Relaxed structures from a DFT study of Ni on Mo's site at the 1/2⟨111⟩ 71° mixed dislocation in Mo (Im-3m)

They can include metastable forms and reference structures, such as a clean host or a free molecule. Learned potentials proposed many of the starting structures, and made any amorphous part.

The defect in the dipole's cell (Mo608Ni), relaxed in PBEsol with the first 426 atoms held:
609
Lattice="37.2058 0 -0.4518 1.2365 31.0146 0.4354 0 0 8.1315" pbc="T T T"
Mo 36.503 13.11 -0.17
Mo 32.739 15.192 -0.154
Mo 25.064 1.937 -0.149
Mo 32.927 1.933 -0.083
Mo 28.993 4.07 -0.117
Mo 36.82 4.25 -0.085
Mo 21.181 4.267 -0.144
Mo 25.13 6.333 -0.12
Mo 32.86 6.316 -0.112
Mo 17.371 6.608 -0.111
Mo 28.992 8.49 -0.117
Mo 36.648 8.634 -0.127
Mo 21.357 8.67 -0.1
Mo 32.789 10.741 -0.128
Mo 25.204 10.775 -0.101
Mo 28.992 12.929 -0.115
Mo 21.506 13.174 -0.055
Mo 25.257 15.262 -0.067
Mo 13.905 9.036 0.001
Mo 17.725 11.089 -0.047
Mo 21.602 17.72 0.013
Mo 25.364 19.785 -0.009
Mo 10.41 11.468 0.111
Mo 25.914 24.302 0.098
Mo 22.092 26.64 0.133
Mo 6.924 9.01 0.228
Mo 2.95 15.581 0.2
Mo 26.207 28.594 0.22
Mo 22.271 30.952 0.219
Mo 3.434 6.584 0.337
Mo 3.089 11.046 0.273
Mo 30.236 26.26 0.323
Mo 30.23 30.675 0.32
Mo 3.693 2.279 0.429
Mo 7.634 4.643 0.438
Mo 34.261 28.602 0.422
Mo 38.205 30.953 0.424
Mo 34.562 24.32 0.545
Mo 11.747 2.535 0.604
Mo 19.779 2.158 0.719
Mo 15.888 4.507 0.737
Mo 11.963 6.821 0.708
Mo 35.222 15.301 0.719
Mo 35.098 19.82 0.652
Mo 31.366 21.813 0.748
Mo 27.685 1.873 0.775
Mo 35.569 2.031 0.842
Mo 31.592 4.093 0.797
Mo 23.794 4.17 0.767
Mo 27.705 6.286 0.785
Mo 35.445 6.386 0.794
Mo 19.969 6.503 0.786
Mo 31.546 8.502 0.784
Mo 23.896 8.584 0.795
Mo 16.336 8.886 0.841
Mo 27.727 10.72 0.792
Mo 35.31 10.815 0.764
Mo 20.198 10.967 0.831
Mo 31.505 12.939 0.774
Mo 23.987 13.062 0.827
Mo 27.742 15.172 0.808
Mo 31.481 17.376 0.753
Mo 27.792 19.628 0.838
Mo 20.321 15.509 0.894
Mo 24.059 17.587 0.887
Mo 24.305 22.133 0.948
Mo 9.275 9.206 1.041
Mo 12.848 11.391 0.952
Mo 1.182 26.657 0.961
Mo 5.542 11.198 1.137
Mo 1.664 17.777 1.082
Mo 28.678 24.198 1.081
Mo 24.753 26.512 1.052
Mo 20.862 28.861 1.069
Mo 24.936 30.825 1.146
Mo 6.079 6.699 1.244
Mo 1.978 8.735 1.219
Mo 1.771 13.242 1.159
Mo 28.894 28.484 1.185
Mo 2.253 4.361 1.279
Mo 32.871 30.719 1.268
Mo 2.436 0.066 1.365
Mo 6.379 2.417 1.367
Mo 33.007 26.376 1.351
Mo 36.948 28.74 1.36
Mo 10.405 4.759 1.465
Mo 37.551 19.973 1.516
Mo 37.207 24.435 1.452
Mo 18.37 0.067 1.57
Mo 22.428 2.039 1.639
Mo 14.434 2.425 1.569
Mo 37.691 15.438 1.589
Mo 33.953 17.482 1.607
Mo 33.717 22.009 1.561
Mo 30.302 1.872 1.702
Mo 26.396 4.1 1.68
Mo 34.199 4.157 1.712
Mo 18.549 4.379 1.656
Mo 30.28 6.28 1.691
Mo 22.553 6.41 1.687
Mo 14.726 6.717 1.691
Mo 26.442 8.519 1.693
Mo 34.1 8.553 1.686
Mo 18.83 8.77 1.719
Mo 30.258 10.707 1.687
Mo 22.694 10.862 1.719
Mo 26.483 12.975 1.71
Mo 34.012 13.005 1.66
Mo 30.241 15.144 1.683
Mo 30.231 19.551 1.678
Mo 15.277 11.234 1.798
Mo 19.039 13.299 1.776
Mo 22.786 15.382 1.77
Mo 26.517 17.452 1.752
Mo 22.916 19.93 1.836
Mo 26.736 21.983 1.788
Mo 11.562 9.219 1.891
Mo 23.269 24.411 1.9
Mo 7.973 11.368 1.982
Mo 4.231 13.387 2.03
Mo 27.464 26.366 2.005
Mo 23.527 28.731 1.992
Mo 0.83 6.478 2.149
Mo 4.482 8.855 2.097
Mo 0.609 10.919 2.105
Mo 27.591 30.718 2.084
Mo 1.02 2.149 2.216
Mo 4.919 4.491 2.198
Mo 8.834 6.815 2.218
Mo 31.571 28.487 2.169
Mo 35.532 30.827 2.206
Mo 9.07 2.532 2.331
Mo 31.807 24.203 2.282
Mo 35.722 26.528 2.302
Mo 36.159 22.164 2.403
Mo 17.114 2.289 2.507
Mo 13.177 4.653 2.495
Mo 36.503 13.11 2.54
Mo 36.41 17.632 2.47
Mo 32.668 19.651 2.517
Mo 25.064 1.937 2.562
Mo 32.927 1.933 2.628
Mo 28.993 4.07 2.593
Mo 36.82 4.25 2.625
Mo 21.181 4.267 2.567
Mo 25.13 6.333 2.59
Mo 32.86 6.316 2.599
Mo 17.371 6.608 2.6
Mo 28.992 8.49 2.594
Mo 36.648 8.634 2.584
Mo 21.357 8.67 2.61
Mo 32.789 10.741 2.583
Mo 25.204 10.775 2.61
Mo 28.992 12.929 2.596
Mo 32.739 15.192 2.556
Mo 25.257 15.262 2.644
Mo 28.991 17.365 2.607
Mo 29.079 21.8 2.609
Mo 13.905 9.036 2.712
Mo 17.725 11.089 2.663
Mo 21.506 13.174 2.656
Mo 21.602 17.72 2.723
Mo 25.364 19.785 2.702
Mo 2.414 28.87 2.735
Mo 10.41 11.467 2.822
Mo 25.915 24.302 2.808
Mo 22.092 26.64 2.843
Mo 6.924 9.01 2.939
Mo 2.95 15.581 2.911
Mo 26.207 28.594 2.931
Mo 22.271 30.952 2.93
Mo 3.434 6.584 3.047
Mo 3.089 11.046 2.983
Mo 30.236 26.26 3.034
Mo 30.23 30.675 3.031
Mo 3.693 2.279 3.139
Mo 7.634 4.643 3.148
Mo 34.261 28.602 3.132
Mo 38.205 30.953 3.135
Mo 11.747 2.535 3.315
Mo 34.562 24.32 3.256
Mo 19.779 2.158 3.43
Mo 15.888 4.507 3.448
Mo 11.963 6.821 3.419
Mo 35.222 15.301 3.429
Mo 35.098 19.82 3.363
Mo 27.685 1.873 3.485
Mo 31.592 4.093 3.508
Mo 23.794 4.17 3.477
Mo 27.705 6.286 3.495
Mo 35.445 6.386 3.505
Mo 19.969 6.503 3.497
Mo 31.546 8.502 3.495
Mo 23.896 8.584 3.505
Mo 27.727 10.72 3.502
Mo 35.31 10.815 3.475
Mo 20.198 10.967 3.542
Mo 31.505 12.939 3.485
Mo 23.987 13.062 3.537
Mo 27.742 15.172 3.518
Mo 31.481 17.376 3.464
Mo 27.792 19.628 3.548
Mo 31.366 21.813 3.458
Mo 35.569 2.031 3.553
Mo 16.336 8.886 3.552
Mo 20.321 15.509 3.605
Mo 24.059 17.587 3.598
Mo 12.848 11.391 3.662
Mo 24.305 22.133 3.658
Mo 1.182 26.657 3.671
Mo 9.274 9.205 3.752
Mo 5.542 11.198 3.848
Mo 1.664 17.777 3.792
Mo 28.677 24.197 3.791
Mo 24.753 26.512 3.762
Mo 20.862 28.861 3.78
Mo 1.978 8.735 3.929
Mo 1.771 13.242 3.869
Mo 28.894 28.484 3.895
Mo 24.936 30.825 3.857
Mo 2.253 4.361 3.99
Mo 6.079 6.699 3.954
Mo 32.871 30.719 3.978
Mo 2.436 0.066 4.075
Mo 6.379 2.417 4.078
Mo 33.007 26.376 4.062
Mo 36.948 28.74 4.071
Mo 10.405 4.759 4.176
Mo 37.551 19.973 4.227
Mo 37.207 24.435 4.163
Mo 18.37 0.067 4.28
Mo 22.428 2.039 4.349
Mo 14.434 2.425 4.279
Mo 37.691 15.438 4.299
Mo 33.953 17.482 4.318
Mo 33.717 22.009 4.271
Mo 30.302 1.872 4.413
Mo 26.396 4.1 4.39
Mo 34.199 4.157 4.423
Mo 18.549 4.379 4.367
Mo 30.28 6.28 4.402
Mo 22.553 6.41 4.398
Mo 14.726 6.717 4.402
Mo 26.442 8.519 4.404
Mo 34.1 8.553 4.396
Mo 18.83 8.77 4.429
Mo 30.258 10.707 4.397
Mo 22.694 10.862 4.429
Mo 26.483 12.975 4.42
Mo 34.012 13.005 4.37
Mo 30.241 15.144 4.393
Mo 30.231 19.551 4.388
Mo 15.277 11.234 4.509
Mo 19.039 13.299 4.487
Mo 22.786 15.382 4.48
Mo 26.517 17.452 4.462
Mo 22.916 19.93 4.547
Mo 26.736 21.983 4.498
Mo 11.562 9.219 4.602
Mo 23.269 24.411 4.61
Mo 7.973 11.368 4.693
Mo 4.231 13.387 4.741
Mo 27.464 26.366 4.715
Mo 23.527 28.731 4.703
Mo 4.482 8.855 4.808
Mo 0.609 10.919 4.816
Mo 27.591 30.718 4.794
Mo 1.02 2.149 4.926
Mo 4.919 4.491 4.909
Mo 0.83 6.478 4.86
Mo 8.834 6.815 4.928
Mo 31.571 28.487 4.879
Mo 35.532 30.827 4.917
Mo 9.07 2.532 5.041
Mo 31.806 24.204 4.992
Mo 35.722 26.528 5.012
Mo 36.159 22.164 5.113
Mo 17.114 2.289 5.218
Mo 13.177 4.653 5.205
Mo 36.41 17.632 5.18
Mo 32.668 19.651 5.228
Mo 25.064 1.937 5.272
Mo 32.927 1.933 5.338
Mo 28.993 4.07 5.304
Mo 36.82 4.25 5.336
Mo 21.181 4.267 5.277
Mo 25.13 6.333 5.301
Mo 32.86 6.316 5.309
Mo 17.371 6.608 5.31
Mo 28.992 8.49 5.304
Mo 36.648 8.634 5.294
Mo 21.357 8.67 5.321
Mo 32.788 10.741 5.293
Mo 25.204 10.775 5.32
Mo 28.992 12.929 5.307
Mo 36.503 13.11 5.251
Mo 32.739 15.192 5.267
Mo 28.991 17.365 5.318
Mo 29.079 21.8 5.319
Mo 13.905 9.036 5.422
Mo 17.725 11.089 5.374
Mo 21.506 13.174 5.366
Mo 25.257 15.262 5.354
Mo 21.602 17.721 5.434
Mo 25.364 19.785 5.412
Mo 2.414 28.87 5.445
Mo 10.41 11.467 5.532
Mo 25.914 24.302 5.519
Mo 6.924 9.01 5.649
Mo 2.95 15.581 5.621
Mo 22.092 26.64 5.554
Mo 26.207 28.594 5.641
Mo 22.271 30.952 5.64
Mo 3.089 11.046 5.694
Mo 30.235 26.26 5.744
Mo 30.23 30.675 5.741
Mo 3.693 2.279 5.85
Mo 3.434 6.584 5.758
Mo 34.261 28.602 5.843
Mo 38.205 30.953 5.845
Mo 7.634 4.642 5.859
Mo 11.747 2.535 6.025
Mo 34.561 24.32 5.966
Mo 19.779 2.158 6.14
Mo 11.963 6.821 6.129
Mo 35.222 15.301 6.14
Mo 35.098 19.82 6.073
Mo 27.685 1.873 6.196
Mo 31.592 4.093 6.218
Mo 23.794 4.17 6.188
Mo 15.888 4.507 6.158
Mo 27.705 6.286 6.206
Mo 35.445 6.386 6.215
Mo 19.969 6.503 6.207
Mo 31.546 8.502 6.205
Mo 23.896 8.584 6.216
Mo 27.727 10.72 6.213
Mo 35.31 10.815 6.185
Mo 31.505 12.939 6.195
Mo 23.987 13.062 6.248
Mo 27.742 15.172 6.229
Mo 31.481 17.376 6.174
Mo 31.366 21.813 6.169
Mo 35.569 2.031 6.263
Mo 16.336 8.886 6.262
Mo 20.198 10.967 6.252
Mo 20.321 15.509 6.315
Mo 24.059 17.587 6.308
Mo 27.792 19.628 6.259
Mo 12.848 11.39 6.373
Mo 24.305 22.133 6.369
Mo 1.182 26.657 6.382
Mo 9.274 9.206 6.463
Mo 1.664 17.777 6.503
Mo 28.677 24.197 6.502
Mo 24.753 26.512 6.473
Mo 20.862 28.861 6.49
Mo 1.978 8.735 6.64
Mo 5.542 11.198 6.558
Mo 1.771 13.242 6.58
Mo 28.894 28.484 6.606
Mo 24.936 30.826 6.567
Mo 2.253 4.361 6.7
Mo 6.079 6.699 6.665
Mo 32.871 30.719 6.689
Mo 2.436 0.066 6.786
Mo 6.379 2.417 6.789
Mo 33.007 26.376 6.772
Mo 36.948 28.74 6.781
Mo 10.405 4.758 6.887
Mo 37.551 19.973 6.937
Mo 37.207 24.435 6.873
Mo 18.37 0.067 6.991
Mo 14.434 2.425 6.99
Mo 37.691 15.438 7.009
Mo 33.953 17.482 7.028
Mo 33.717 22.009 6.981
Mo 30.302 1.872 7.124
Mo 22.428 2.039 7.06
Mo 26.396 4.1 7.101
Mo 34.199 4.157 7.134
Mo 18.549 4.379 7.078
Mo 30.28 6.28 7.113
Mo 22.553 6.41 7.109
Mo 14.726 6.717 7.113
Mo 26.442 8.519 7.115
Mo 34.1 8.553 7.107
Mo 18.83 8.77 7.14
Mo 30.258 10.707 7.108
Mo 22.694 10.862 7.14
Mo 26.483 12.975 7.131
Mo 34.012 13.005 7.081
Mo 30.241 15.144 7.104
Mo 30.231 19.551 7.098
Mo 15.277 11.234 7.22
Mo 19.039 13.299 7.198
Mo 22.786 15.382 7.191
Mo 26.517 17.452 7.172
Mo 26.736 21.983 7.208
Mo 11.562 9.219 7.313
Mo 22.916 19.93 7.257
Mo 23.269 24.411 7.32
Mo 7.973 11.368 7.404
Mo 27.464 26.366 7.425
Mo 23.527 28.731 7.413
Mo 4.482 8.855 7.519
Mo 0.609 10.919 7.527
Mo 4.231 13.387 7.452
Mo 27.591 30.718 7.504
Mo 1.02 2.149 7.637
Mo 4.919 4.491 7.62
Mo 0.83 6.478 7.571
Mo 8.834 6.815 7.639
Mo 31.571 28.487 7.589
Mo 35.532 30.827 7.627
Mo 31.807 24.204 7.702
Mo 35.722 26.528 7.722
Mo 9.07 2.532 7.752
Mo 36.159 22.164 7.823
Mo 17.114 2.289 7.929
Mo 13.177 4.653 7.916
Mo 36.41 17.632 7.89
Mo 32.668 19.651 7.938
Mo 28.991 17.365 8.028
Mo 29.078 21.8 8.029
Mo 2.414 28.87 8.156
Mo 14.124 13.568 0.037
Mo 17.854 15.638 0.018
Mo 10.4 15.879 0.106
Mo 21.809 22.249 0.071
Mo 6.689 13.539 0.183
Mo 7.771 0.298 0.522
Mo 15.705 0.193 0.642
Mo 16.581 13.433 0.901
Mo 5.074 28.985 0.947
Mo 9.161 13.645 1.037
Mo 12.897 15.852 0.981
Mo 16.65 17.961 0.962
Mo 9.14 18.086 1.014
Mo 20.44 20.053 0.958
Mo 5.338 20.206 1.024
Mo 12.916 20.294 0.997
Mo 1.458 22.284 1.022
Mo 16.739 22.434 0.993
Mo 9.089 22.518 1.002
Mo 20.669 24.515 1.003
Mo 5.203 24.631 0.994
Mo 12.937 24.737 1
Mo 16.841 26.844 1.021
Mo 9.053 26.92 0.991
Mo 12.954 29.138 1.013
Mo 5.42 15.72 1.071
Mo 10.411 0.341 1.469
Mo 19.133 17.846 1.843
Mo 11.65 13.656 1.893
Mo 7.904 15.829 1.944
Mo 15.383 15.76 1.854
Mo 11.65 18.099 1.904
Mo 15.429 20.248 1.89
Mo 7.861 20.282 1.917
Mo 19.281 22.349 1.891
Mo 3.997 22.384 1.914
Ni 11.658 22.523 1.906
Mo 7.789 24.698 1.9
Mo 15.502 24.681 1.909
Mo 3.824 26.768 1.874
Mo 19.458 26.751 1.932
Mo 11.648 26.938 1.905
Mo 7.717 29.083 1.873
Mo 15.575 29.079 1.935
Mo 4.14 17.91 1.959
Mo 5.11 0.191 2.294
Mo 13.049 0.299 2.415
Mo 14.123 13.569 2.747
Mo 17.854 15.639 2.728
Mo 10.401 15.881 2.817
Mo 6.634 18.018 2.839
Mo 14.155 18.049 2.79
Mo 2.829 20.101 2.845
Mo 17.942 20.159 2.78
Mo 10.381 20.308 2.814
Mo 21.81 22.249 2.781
Mo 6.548 22.465 2.814
Mo 14.207 22.5 2.809
Mo 2.607 24.541 2.801
Mo 18.082 24.607 2.812
Mo 10.359 24.742 2.809
Mo 6.447 26.857 2.787
Mo 14.241 26.912 2.819
Mo 10.341 29.14 2.797
Mo 6.688 13.537 2.893
Mo 18.211 28.978 2.859
Mo 7.77 0.299 3.233
Mo 15.704 0.192 3.352
Mo 16.581 13.434 3.612
Mo 9.16 13.644 3.747
Mo 12.899 15.851 3.691
Mo 16.651 17.96 3.672
Mo 9.135 18.079 3.728
Mo 20.442 20.052 3.669
Mo 5.336 20.206 3.735
Mo 12.892 20.341 3.682
Mo 1.459 22.284 3.732
Mo 16.746 22.435 3.707
Mo 9.144 22.516 3.687
Mo 20.671 24.515 3.714
Mo 5.202 24.63 3.704
Mo 12.91 24.687 3.684
Mo 16.842 26.846 3.731
Mo 9.05 26.926 3.705
Mo 5.073 28.987 3.658
Mo 12.955 29.139 3.723
Mo 5.42 15.719 3.781
Mo 10.41 0.34 4.179
Mo 11.649 13.657 4.603
Mo 15.383 15.76 4.565
Mo 19.133 17.847 4.554
Mo 11.65 18.097 4.613
Mo 15.431 20.246 4.6
Mo 7.858 20.28 4.627
Mo 19.28 22.349 4.602
Mo 3.997 22.385 4.625
Mo 11.647 22.528 4.62
Mo 7.786 24.698 4.611
Mo 15.505 24.683 4.62
Mo 3.825 26.768 4.584
Mo 19.458 26.75 4.643
Mo 11.649 26.941 4.615
Mo 7.717 29.082 4.584
Mo 15.574 29.078 4.646
Mo 7.904 15.829 4.656
Mo 4.141 17.91 4.67
Mo 5.111 0.19 5.004
Mo 13.049 0.3 5.125
Mo 17.855 15.639 5.439
Mo 14.123 13.568 5.458
Mo 10.399 15.879 5.527
Mo 14.149 18.06 5.494
Mo 17.945 20.16 5.491
Mo 10.388 20.318 5.521
Mo 21.808 22.249 5.491
Mo 6.561 22.465 5.517
Mo 14.192 22.499 5.516
Mo 2.607 24.541 5.511
Mo 18.084 24.607 5.523
Mo 10.365 24.732 5.517
Mo 6.446 26.86 5.497
Mo 14.233 26.901 5.522
Mo 10.34 29.142 5.507
Mo 6.689 13.538 5.604
Mo 6.633 18.017 5.551
Mo 2.828 20.1 5.555
Mo 18.212 28.978 5.569
Mo 7.771 0.299 5.944
Mo 15.703 0.191 6.063
Mo 16.581 13.434 6.323
Mo 12.899 15.851 6.401
Mo 16.651 17.959 6.382
Mo 9.146 18.097 6.442
Mo 20.442 20.052 6.38
Mo 5.335 20.207 6.446
Mo 12.91 20.304 6.421
Mo 1.46 22.284 6.443
Mo 16.725 22.435 6.422
Mo 9.102 22.516 6.427
Mo 20.67 24.516 6.425
Mo 5.2 24.63 6.415
Mo 12.931 24.725 6.425
Mo 16.843 26.847 6.443
Mo 9.06 26.909 6.419
Mo 5.073 28.986 6.369
Mo 12.955 29.14 6.434
Mo 9.161 13.644 6.458
Mo 5.42 15.719 6.492
Mo 10.412 0.34 6.89
Mo 11.65 13.657 7.313
Mo 15.383 15.76 7.274
Mo 19.133 17.846 7.264
Mo 11.649 18.097 7.325
Mo 15.432 20.246 7.312
Mo 7.859 20.28 7.338
Mo 19.28 22.349 7.311
Mo 3.998 22.384 7.334
Mo 11.648 22.529 7.322
Mo 7.786 24.699 7.321
Mo 15.505 24.681 7.33
Mo 3.824 26.767 7.295
Mo 11.647 26.942 7.326
Mo 7.717 29.082 7.293
Mo 7.904 15.83 7.365
Mo 4.141 17.91 7.38
Mo 19.456 26.751 7.353
Mo 15.574 29.078 7.355
Mo 5.11 0.19 7.715
Mo 13.05 0.3 7.836
Mo 14.16 18.042 8.208
Mo 17.943 20.159 8.202
Mo 6.541 22.466 8.232
Mo 2.606 24.54 8.222
Mo 18.083 24.607 8.233
Mo 6.447 26.859 8.208
Mo 14.244 26.919 8.237
Mo 10.34 29.141 8.218
Mo 6.633 18.017 8.261
Mo 2.827 20.101 8.267
Mo 10.407 20.355 8.261
Mo 14.149 22.5 8.256
Mo 10.386 24.695 8.256
Mo 18.212 28.98 8.28

The defect in the perfect supercell (Mo215Ni), relaxed in PBEsol with the first 36 atoms held:
216
Lattice="20.444 0 -0.9035 11.4997 19.9182 0 0 0 8.1315" pbc="T T T"
Mo 7.667 8.853 0
Mo 11.5 11.066 0
Mo 23 13.279 0
Mo 19.166 15.492 0
Mo 10.222 8.853 0.904
Mo 6.389 11.066 0.904
Mo 17.889 13.279 0.904
Mo 21.722 15.492 0.904
Mo 8.944 6.639 1.807
Mo 8.944 11.066 1.807
Mo 20.444 13.279 1.807
Mo 20.444 17.705 1.807
Mo 7.667 8.853 2.711
Mo 11.5 11.066 2.711
Mo 23 13.279 2.711
Mo 19.166 15.492 2.711
Mo 10.222 8.853 3.614
Mo 6.389 11.066 3.614
Mo 17.889 13.279 3.614
Mo 21.722 15.492 3.614
Mo 8.944 6.639 4.518
Mo 8.944 11.066 4.518
Mo 20.444 13.279 4.518
Mo 20.444 17.705 4.518
Mo 7.667 8.853 5.421
Mo 11.5 11.066 5.421
Mo 23 13.279 5.421
Mo 19.166 15.492 5.421
Mo 10.222 8.853 6.325
Mo 6.389 11.066 6.325
Mo 17.889 13.279 6.325
Mo 21.722 15.492 6.325
Mo 8.944 6.639 7.228
Mo 8.944 11.066 7.228
Mo 20.444 13.279 7.228
Mo 20.444 17.705 7.228
Mo 24.272 6.636 -0.903
Mo 7.664 0.001 0.001
Mo 15.341 0.005 0.001
Mo 3.827 2.214 -0.001
Mo 11.504 2.213 -0.001
Ni 19.166 2.215 0.001
Mo 7.665 4.426 0.001
Mo 15.342 4.422 0.001
Mo 22.991 4.422 0
Mo 11.501 6.638 0.001
Mo 19.168 6.629 0
Mo 15.335 8.85 0.002
Mo 22.999 8.851 -0.002
Mo 19.167 11.063 0
Mo 7.667 13.281 0.001
Mo 15.333 13.278 0
Mo 11.498 15.498 0.001
Mo 26.834 15.494 0.002
Mo 15.328 17.71 0
Mo 23.001 17.707 0
Mo 30.665 17.716 0.001
Mo 2.547 0.005 0.903
Mo 10.224 0.001 0.903
Mo 17.886 -0.002 0.905
Mo 6.385 2.213 0.905
Mo 14.062 2.213 0.905
Mo 10.224 4.426 0.903
Mo 17.885 4.433 0.907
Mo 6.387 6.638 0.904
Mo 14.06 6.635 0.904
Mo 21.718 6.634 0.903
Mo 17.891 8.847 0.903
Mo 14.056 11.067 0.904
Mo 21.721 11.064 0.903
Mo 10.222 13.282 0.904
Mo 25.556 13.28 0.904
Mo 14.054 15.495 0.902
Mo 29.389 15.499 0.904
Mo 17.888 17.706 0.903
Mo 25.56 17.709 0.904
Mo 5.104 0.003 1.807
Mo 12.782 0.002 1.808
Mo 20.419 0.045 1.779
Mo 1.281 2.214 1.809
Mo 8.947 2.213 1.807
Mo 16.657 2.214 1.782
Mo 5.105 4.425 1.807
Mo 12.782 4.425 1.808
Mo 20.42 4.385 1.78
Mo 16.61 6.64 1.81
Mo 24.273 6.637 1.806
Mo 20.444 8.847 1.806
Mo 5.11 8.851 1.806
Mo 12.778 8.853 1.808
Mo 16.611 11.064 1.808
Mo 24.277 11.066 1.807
Mo 12.777 13.28 1.807
Mo 16.609 15.494 1.806
Mo 24.278 15.493 1.808
Mo 12.774 17.71 1.807
Mo 28.109 17.705 1.81
Mo 7.667 0.001 2.711
Mo 15.338 0.005 2.711
Mo 3.833 2.214 2.713
Mo 11.503 2.213 2.71
Mo 19.162 2.212 2.714
Mo 7.667 4.425 2.711
Mo 15.339 4.422 2.711
Mo 22.993 4.425 2.709
Mo 11.503 6.638 2.711
Mo 19.167 6.633 2.71
Mo 15.335 8.849 2.714
Mo 22.998 8.85 2.709
Mo 19.166 11.063 2.71
Mo 7.666 13.28 2.712
Mo 15.333 13.281 2.71
Mo 11.499 15.498 2.711
Mo 26.835 15.496 2.714
Mo 15.329 17.709 2.71
Mo 23.002 17.706 2.711
Mo 30.666 17.713 2.71
Mo 2.549 0.003 3.613
Mo 10.223 0 3.614
Mo 17.893 0.008 3.615
Mo 6.387 2.213 3.615
Mo 14.073 2.213 3.609
Mo 21.714 2.213 3.613
Mo 10.223 4.427 3.614
Mo 17.893 4.42 3.613
Mo 6.387 6.638 3.614
Mo 14.06 6.638 3.615
Mo 21.713 6.623 3.607
Mo 17.889 8.848 3.615
Mo 14.056 11.065 3.616
Mo 21.721 11.065 3.613
Mo 10.221 13.283 3.614
Mo 25.556 13.281 3.615
Mo 14.053 15.495 3.613
Mo 29.388 15.496 3.614
Mo 17.886 17.707 3.614
Mo 25.559 17.708 3.615
Mo 5.107 0.004 4.517
Mo 12.781 0.003 4.518
Mo 20.439 0.008 4.519
Mo 8.944 2.213 4.518
Mo 16.619 2.213 4.519
Mo 5.107 4.424 4.517
Mo 12.782 4.423 4.519
Mo 20.44 4.419 4.517
Mo 16.622 6.622 4.525
Mo 24.274 6.637 4.517
Mo 20.444 8.848 4.518
Mo 5.111 8.851 4.516
Mo 12.778 8.851 4.519
Mo 16.612 11.065 4.519
Mo 24.277 11.064 4.517
Mo 12.777 13.28 4.517
Mo 16.61 15.494 4.516
Mo 24.278 15.494 4.52
Mo 12.767 17.723 4.511
Mo 28.119 17.723 4.525
Mo 7.666 0 5.422
Mo 15.34 0.002 5.423
Mo 3.815 2.214 5.426
Mo 11.502 2.213 5.42
Mo 19.17 2.216 5.419
Mo 7.665 4.426 5.422
Mo 15.34 4.424 5.423
Mo 22.994 4.423 5.422
Mo 11.502 6.638 5.421
Mo 19.167 6.632 5.422
Mo 22.998 8.849 5.418
Mo 15.336 8.85 5.423
Mo 19.168 11.062 5.421
Mo 7.667 13.28 5.423
Mo 15.332 13.28 5.42
Mo 11.499 15.497 5.421
Mo 26.835 15.495 5.423
Mo 15.329 17.707 5.42
Mo 23.002 17.707 5.421
Mo 30.665 17.712 5.422
Mo 2.549 0.005 6.324
Mo 10.222 0.002 6.324
Mo 6.385 2.213 6.325
Mo 14.056 2.213 6.322
Mo 10.222 4.425 6.324
Mo 6.386 6.638 6.325
Mo 14.059 6.637 6.326
Mo 21.723 6.641 6.322
Mo 17.889 8.847 6.325
Mo 14.056 11.064 6.325
Mo 21.722 11.065 6.324
Mo 10.222 13.282 6.325
Mo 25.555 13.279 6.325
Mo 14.054 15.496 6.322
Mo 29.388 15.498 6.326
Mo 17.885 17.707 6.324
Mo 25.559 17.709 6.326
Mo 17.913 0.042 6.352
Mo 21.676 2.213 6.35
Mo 17.914 4.382 6.353
Mo 5.107 0.002 7.228
Mo 12.784 0.002 7.229
Mo 8.942 2.213 7.229
Mo 16.607 2.213 7.226
Mo 5.106 4.425 7.228
Mo 12.784 4.424 7.228
Mo 20.447 4.429 7.228
Mo 16.615 6.635 7.229
Mo 20.443 8.846 7.228
Mo 5.111 8.852 7.227
Mo 12.779 8.851 7.229
Mo 16.612 11.065 7.228
Mo 24.277 11.065 7.228
Mo 12.778 13.281 7.227
Mo 16.61 15.492 7.227
Mo 24.279 15.494 7.229
Mo 12.778 17.705 7.225
Mo 28.115 17.711 7.229
Mo 11.503 19.913 8.129
